Relaxed structures: F-43m GaSb(110) on P21/m HfSe3(001)

3 cells of GaSb(110) on 4 of HfSe3(001), with [1-1-2] along [010]; the film is strained by +1.6% and −0.5% in the plane and −0.1% along its normal. The learned potential PET-MAD placed the film on the substrate, for up to three pairs of terminations. DFT then relaxed up to 6 Å on each side of the interface, with the rest of the substrate held and the rest of the film rigid, and the same atoms of each slab alone.

The interface (33 Ga, 24 Hf, 33 Sb and 72 Se atoms), relaxed in r2SCAN+rVV10:
162
Lattice="7.4461 0 0 0 10.7531 0 0 0 64" pbc="T T F"
Se 0.925 2.143 6.793
Se 4.648 2.143 6.793
Se 0.932 5.163 6.772
Se 4.656 5.163 6.772
Se 0.925 7.519 6.793
Se 4.648 7.519 6.793
Se 0.932 10.54 6.772
Se 4.656 10.54 6.772
Hf 2.79 0.96 8.393
Hf 6.513 0.96 8.393
Hf 2.79 6.336 8.393
Hf 6.513 6.336 8.393
Se 2.792 3.65 9.383
Se 6.516 3.65 9.383
Se 2.792 9.026 9.383
Se 6.516 9.026 9.383
Se 0.93 0.956 10.363
Se 4.653 0.956 10.363
Se 0.93 6.333 10.363
Se 4.653 6.333 10.363
Hf 0.931 3.645 11.35
Hf 4.654 3.645 11.35
Hf 0.931 9.022 11.35
Hf 4.654 9.022 11.35
Se 2.792 2.452 12.948
Se 6.515 2.452 12.948
Se 2.792 7.828 12.948
Se 6.515 7.828 12.948
Se 2.792 4.816 12.98
Se 6.515 4.816 12.98
Se 2.792 10.193 12.98
Se 6.515 10.193 12.98
Se 0.931 1.014 16.19
Se 4.654 1.014 16.19
Se 0.931 3.378 16.223
Se 4.654 3.378 16.223
Se 0.931 6.39 16.19
Se 4.654 6.39 16.19
Se 0.931 8.754 16.223
Se 4.654 8.754 16.223
Hf 2.792 2.184 17.82
Hf 6.515 2.184 17.82
Hf 2.792 7.561 17.82
Hf 6.515 7.561 17.82
Se 2.792 4.875 18.799
Se 6.515 4.875 18.799
Se 2.792 10.252 18.799
Se 6.515 10.252 18.799
Se 0.931 2.185 19.787
Se 4.654 2.185 19.787
Se 0.931 7.561 19.787
Se 4.654 7.561 19.787
Hf 0.931 4.876 20.765
Hf 4.654 4.876 20.765
Hf 0.931 10.253 20.765
Hf 4.654 10.253 20.765
Se 2.792 0.67 22.395
Se 6.515 0.67 22.395
Se 2.792 3.683 22.363
Se 6.515 3.683 22.363
Se 2.792 6.047 22.395
Se 6.515 6.047 22.395
Se 2.792 9.059 22.363
Se 6.515 9.059 22.363
Se 0.931 2.244 25.606
Se 4.654 2.244 25.606
Se 0.931 4.609 25.638
Se 4.654 4.609 25.638
Se 0.931 7.621 25.606
Se 4.654 7.621 25.606
Se 0.931 9.985 25.638
Se 4.654 9.985 25.638
Hf 2.792 3.415 27.235
Hf 6.515 3.415 27.235
Hf 2.792 8.792 27.235
Hf 6.515 8.792 27.235
Se 2.79 0.739 28.207
Se 6.517 0.715 28.208
Se 2.793 6.11 28.222
Se 6.516 6.098 28.222
Se 0.935 3.414 29.204
Se 4.649 3.415 29.203
Se 0.927 8.789 29.205
Se 4.659 8.787 29.204
Hf 0.932 0.724 30.179
Hf 4.65 0.723 30.169
Hf 0.93 6.103 30.193
Hf 4.657 6.101 30.195
Se 6.493 1.97 31.666
Se 2.811 10.23 31.675
Se 2.796 4.87 31.752
Se 6.511 7.325 31.769
Se 2.779 1.829 31.913
Se 6.521 4.962 31.868
Se 2.792 7.235 31.866
Se 6.531 10.37 31.911
Sb 6.978 2.236 35.186
Sb 4.459 5.8 35.16
Sb 1.964 9.37 35.175
Ga 4.653 3.265 35.879
Ga 2.157 6.838 35.9
Ga 7.116 10.443 35.876
Ga 0.539 3.006 37.523
Ga 5.489 6.59 37.488
Ga 3.002 10.173 37.492
Sb 3.031 2.093 37.576
Sb 0.534 5.674 37.592
Sb 5.497 9.264 37.57
Sb 6.781 2.11 39.709
Ga 4.292 3.029 39.723
Sb 4.3 5.703 39.696
Ga 1.809 6.618 39.727
Sb 1.816 9.29 39.699
Ga 6.767 10.191 39.718
Sb 3.047 2.112 41.867
Ga 0.562 3.025 41.867
Sb 0.565 5.697 41.867
Ga 5.526 6.61 41.867
Sb 5.529 9.281 41.867
Ga 3.044 10.194 41.867
Sb 6.77 2.112 44.025
Ga 4.285 3.025 44.025
Sb 4.287 5.697 44.025
Ga 1.803 6.61 44.025
Sb 1.806 9.281 44.025
Ga 6.767 10.194 44.025
Sb 3.047 2.112 46.183
Ga 0.562 3.025 46.183
Sb 0.565 5.697 46.183
Ga 5.526 6.61 46.183
Sb 5.529 9.281 46.183
Ga 3.044 10.194 46.183
Sb 6.77 2.112 48.341
Ga 4.285 3.025 48.341
Sb 4.287 5.697 48.341
Ga 1.803 6.61 48.341
Sb 1.806 9.281 48.341
Ga 6.767 10.194 48.341
Sb 3.047 2.112 50.499
Ga 0.562 3.025 50.499
Sb 0.565 5.697 50.499
Ga 5.526 6.61 50.499
Sb 5.529 9.281 50.499
Ga 3.044 10.194 50.499
Ga 4.296 3.036 52.642
Ga 1.814 6.62 52.642
Ga 6.778 10.205 52.642
Sb 6.788 2.126 52.674
Sb 4.306 5.71 52.674
Sb 1.824 9.295 52.674
Sb 3.032 2.104 54.783
Sb 0.55 5.688 54.783
Sb 5.514 9.273 54.783
Ga 0.54 3.012 54.9
Ga 5.504 6.596 54.9
Ga 3.022 10.18 54.9
Ga 4.656 3.293 56.461
Ga 2.174 6.878 56.461
Ga 7.138 10.462 56.461
Sb 6.94 2.229 57.229
Sb 4.458 5.813 57.229
Sb 1.976 9.398 57.229

The strained slab of F-43m GaSb(110) alone (33 Ga and 33 Sb atoms), relaxed in r2SCAN+rVV10:
66
Lattice="7.4461 0 0 0 10.7531 0 0 0 35.84" pbc="T T F"
Sb 6.943 2.215 6.888
Sb 4.461 5.799 6.888
Sb 1.98 9.383 6.887
Ga 4.655 3.274 7.643
Ga 2.173 6.858 7.643
Ga 7.137 10.442 7.642
Ga 0.528 3.009 9.22
Ga 5.492 6.593 9.219
Ga 3.01 10.177 9.219
Sb 3.021 2.096 9.321
Sb 0.539 5.681 9.321
Sb 5.504 9.266 9.321
Sb 6.778 2.122 11.429
Sb 4.296 5.707 11.429
Sb 1.815 9.291 11.429
Ga 4.286 3.033 11.466
Ga 1.804 6.617 11.465
Ga 6.768 10.201 11.465
Sb 3.035 2.116 13.604
Ga 0.551 3.029 13.604
Sb 0.553 5.701 13.604
Ga 5.515 6.614 13.604
Sb 5.518 9.285 13.604
Ga 3.033 10.198 13.604
Sb 6.758 2.116 15.762
Ga 4.274 3.029 15.762
Sb 4.277 5.701 15.762
Ga 1.792 6.614 15.762
Sb 1.795 9.285 15.762
Ga 6.756 10.198 15.762
Sb 3.035 2.116 17.92
Ga 0.551 3.029 17.92
Sb 0.553 5.701 17.92
Ga 5.515 6.614 17.92
Sb 5.518 9.285 17.92
Ga 3.033 10.198 17.92
Sb 6.758 2.116 20.078
Ga 4.274 3.029 20.078
Sb 4.277 5.701 20.078
Ga 1.792 6.614 20.078
Sb 1.795 9.285 20.078
Ga 6.756 10.198 20.078
Sb 3.035 2.116 22.236
Ga 0.551 3.029 22.236
Sb 0.553 5.701 22.236
Ga 5.515 6.614 22.236
Sb 5.518 9.285 22.236
Ga 3.033 10.198 22.236
Sb 6.777 2.13 24.411
Ga 4.285 3.04 24.379
Sb 4.295 5.714 24.411
Ga 1.803 6.624 24.379
Sb 1.813 9.299 24.411
Ga 6.767 10.209 24.379
Sb 3.021 2.108 26.52
Sb 0.539 5.692 26.52
Sb 5.503 9.277 26.52
Ga 0.529 3.016 26.637
Ga 5.493 6.6 26.637
Ga 3.011 10.184 26.637
Ga 4.645 3.297 28.198
Ga 2.163 6.882 28.198
Ga 7.127 10.466 28.198
Sb 6.929 2.233 28.966
Sb 4.447 5.817 28.966
Sb 1.965 9.402 28.966
